Relaxed surfaces of SnTi3O7 (P21/m)

Miller indices refer to the conventional cell with roughly a = 10.7 Å, b = 3.8 Å, c = 6.6 Å, beta = 98.3°. A slab's termination, or an adsorbate's site, needn't be the most stable one. Unless it was free, the lattice is the bulk crystal's, which may come from another functional.

A (110) slab (42 O, 6 Sn and 18 Ti atoms), relaxed in r2SCAN:
66
Lattice="6.5612 0 0 -1.4835 11.2965 0 0 0 24.5899" pbc="T T F"
O 4.128 2.47 7.418
Sn -1.013 7.712 7.443
O 1.893 8.551 7.552
O 1.605 3.433 7.886
O 5.378 4.801 8.005
O -0.503 9.717 8.007
Ti 3.689 4.076 8.179
O 3.112 10.918 8.301
O 2.566 5.701 8.388
Ti 1.324 10.086 8.37
Ti 0.614 4.92 8.566
O 2.398 0.778 8.832
Ti 4.344 1.369 8.858
O 0.358 6.814 8.851
Ti 2.265 7.48 9.038
O 4.098 8.019 9.038
O 6.233 1.611 9.103
Ti 1.304 2.203 9.33
Sn 4.701 10.059 9.615
O 3.568 3.188 9.763
O 1.545 9.275 9.939
O 0.655 4.074 10.13
O 4.249 1.034 10.917
O 2.091 7.128 11.073
Sn 5.369 6.307 11.163
O 1.608 2.041 11.322
Ti 3.733 2.833 11.712
O -0.494 8.275 11.672
Ti 1.299 8.807 11.87
O 5.359 3.414 11.971
Ti 0.683 3.705 12.134
O 3.196 9.504 12.12
O 2.654 4.342 12.22
O 0.94 10.665 12.37
Ti 4.395 0.005 12.456
O 0.399 5.503 12.47
O 6.279 0.296 12.619
Ti 2.295 6.201 12.719
Ti 1.344 0.878 12.878
O 4.088 6.733 12.918
O 3.47 1.67 13.268
Sn 4.786 8.7 13.426
O 1.503 7.88 13.516
O 0.829 2.676 13.673
O 2.939 10.933 14.46
O 2.049 5.733 14.651
O 1.51 0.522 14.827
Sn 5.454 4.948 14.974
Ti 3.774 1.508 15.26
O 5.406 2.1 15.487
O -0.504 6.988 15.552
Ti 1.329 7.527 15.552
Ti 0.734 2.341 15.732
O 3.236 8.193 15.739
O 2.68 2.933 15.758
Ti 2.98 10.088 16.024
Ti 2.27 4.921 16.22
O 1.028 9.306 16.202
O 0.482 4.09 16.289
Ti -0.095 10.931 16.411
O 4.097 5.29 16.583
O 4.777 10.207 16.585
O 3.472 0.278 16.704
O 1.701 6.456 17.037
Sn 4.607 7.295 17.147
O 0.95 1.241 17.172

A (101) slab (28 O, 4 Sn and 12 Ti atoms), relaxed in r2SCAN:
44
Lattice="3.7792 0 0 0 13.3434 0 0 0 25.9604" pbc="T T F"
O 2.834 1.178 7.386
Sn 0.945 2.687 7.616
O 0.945 12.543 8.241
Ti 2.834 13.025 8.399
O 2.834 10.966 8.707
O 2.834 3.598 8.814
Ti 0.945 10.68 9.198
O 0.945 8.802 9.302
O 2.834 6.623 9.821
O 2.834 0.544 9.994
Ti 0.945 7.15 10.103
Ti 2.834 4.604 10.315
O 0.945 5.058 10.322
O 0.945 11.249 10.861
O 2.834 2.966 11.483
Ti 2.834 1.091 11.682
O 0.945 7.646 11.835
O 0.945 0.849 12.153
Sn 2.834 9.403 12.396
O 2.834 12.492 12.412
O 2.834 5.33 12.492
Ti 0.945 12.104 12.585
Ti 2.834 3.719 13.376
O 0.945 3.331 13.548
O 0.945 10.493 13.469
Sn 0.945 6.42 13.564
O 2.834 1.631 13.807
O 2.834 8.177 14.125
Ti 0.945 1.388 14.279
O 0.945 12.857 14.478
O 2.834 4.574 15.099
O 2.834 10.765 15.638
Ti 0.945 11.219 15.646
Ti 2.834 8.673 15.858
O 0.945 1.935 15.966
O 0.945 9.2 16.139
O 2.834 7.021 16.659
Ti 2.834 5.143 16.762
O 0.945 12.225 17.147
O 0.945 4.856 17.253
Ti 0.945 2.798 17.561
O 2.834 3.279 17.72
Sn 2.834 13.136 18.344
O 0.945 1.301 18.574

A (001) slab (28 O, 4 Sn and 12 Ti atoms), relaxed in r2SCAN:
44
Lattice="3.7792 0 0 0 10.7485 0 0 0 27.6848" pbc="T T F"
Sn 1.679 9.787 7.097
O 2.621 8.036 7.668
O 2.964 0.02 8.292
O 2.789 5.277 8.77
O 0.958 3.04 8.908
Ti 0.907 4.754 9.146
Ti 2.755 7.255 9.248
O 0.881 6.839 9.593
Ti 2.907 0.107 10.119
O 2.777 8.923 10.21
O 1.002 0.481 10.278
O 2.875 2.07 10.656
Ti 0.962 2.378 10.767
O 0.926 4.459 10.971
O 2.785 6.609 11.491
Ti 0.891 6.25 11.857
O 0.902 8.189 12.163
Ti 2.783 8.643 12.178
O 2.942 10.457 12.184
O 0.972 2.148 12.698
O 0.906 5.776 13.529
Sn 0.592 0.324 13.819
Sn 2.481 3.293 13.814
O 2.795 8.59 14.103
O 2.861 1.469 14.934
O 1.053 3.908 15.448
Ti 0.894 5.722 15.454
O 2.791 6.177 15.469
Ti 2.781 8.116 15.776
O 0.895 7.757 16.141
O 2.815 9.907 16.661
Ti 2.852 1.239 16.865
O 0.985 1.547 16.976
O 2.892 3.136 17.355
O 0.887 5.443 17.422
Ti 1.018 3.51 17.513
O 2.771 7.526 18.039
Ti 0.866 7.111 18.385
Ti 2.796 9.611 18.487
O 2.847 0.577 18.725
O 0.899 9.088 18.863
O 1.074 3.597 19.34
O 0.731 6.33 19.964
Sn 3.569 4.579 20.535

A (010) slab (42 O, 6 Sn and 18 Ti atoms), relaxed in r2SCAN:
66
Lattice="6.5612 0 0 -1.4835 10.6456 0 0 0 24.1479" pbc="T T F"
O 2.495 3.146 7.081
O -0.33 4.092 7.101
O 1.019 0.681 7.297
O 4.652 1.923 7.31
Sn -0.996 9.277 7.348
O 1.95 10.087 7.278
O 3.436 5.465 7.408
O 0.887 6.487 7.358
Ti 2.871 1.165 7.511
Ti 4.404 3.812 7.495
Ti 1.361 4.688 7.457
Sn 6.256 1.522 8.739
O 4.127 10.066 8.85
O 0.387 8.833 8.998
Ti 0.686 6.985 9.098
Ti 2.301 9.579 9.053
Ti 3.722 6.064 9.194
O 5.35 6.688 9.154
O 2.637 7.64 9.2
O 3.036 0.908 9.283
O 4.371 4.03 9.28
O 1.535 4.981 9.259
O 2.114 9.916 11.033
O 3.446 5.519 11.104
O 0.796 6.54 11.077
O 0.994 0.541 11.237
Ti 2.777 1.102 11.244
O 2.434 3.015 11.177
Ti 4.403 3.653 11.25
O -0.277 3.953 11.239
Ti 1.347 4.603 11.19
Sn -1.228 9.162 11.321
O 4.677 1.847 11.36
Sn 6.306 1.484 12.827
O 0.401 8.798 12.787
O 5.354 6.693 12.908
Ti 0.674 6.993 12.898
Ti 2.3 9.543 12.904
O 4.083 10.105 12.911
O 1.632 5.126 13.044
Ti 3.73 6.042 12.958
O 2.644 7.63 12.971
O 2.963 0.73 13.115
O 4.281 4.106 13.071
O 2.44 3.006 14.948
O 3.543 5.664 14.889
O 0.706 6.616 14.868
O 2.042 9.738 14.865
O -0.272 3.957 14.994
Ti 1.355 4.581 14.954
Ti 2.776 1.067 15.095
O 4.691 1.812 15.15
Ti 4.392 3.661 15.05
O 0.95 0.58 15.298
Sn -1.179 9.124 15.409
Ti 2.207 9.48 16.637
O 1.642 5.18 16.74
Ti 3.717 5.957 16.691
Ti 0.674 6.834 16.653
Sn 6.073 1.369 16.8
O 4.19 4.158 16.79
O 0.426 8.722 16.838
O 3.128 0.559 16.87
O 4.059 9.964 16.851
O 5.408 6.554 17.047
O 2.582 7.499 17.067
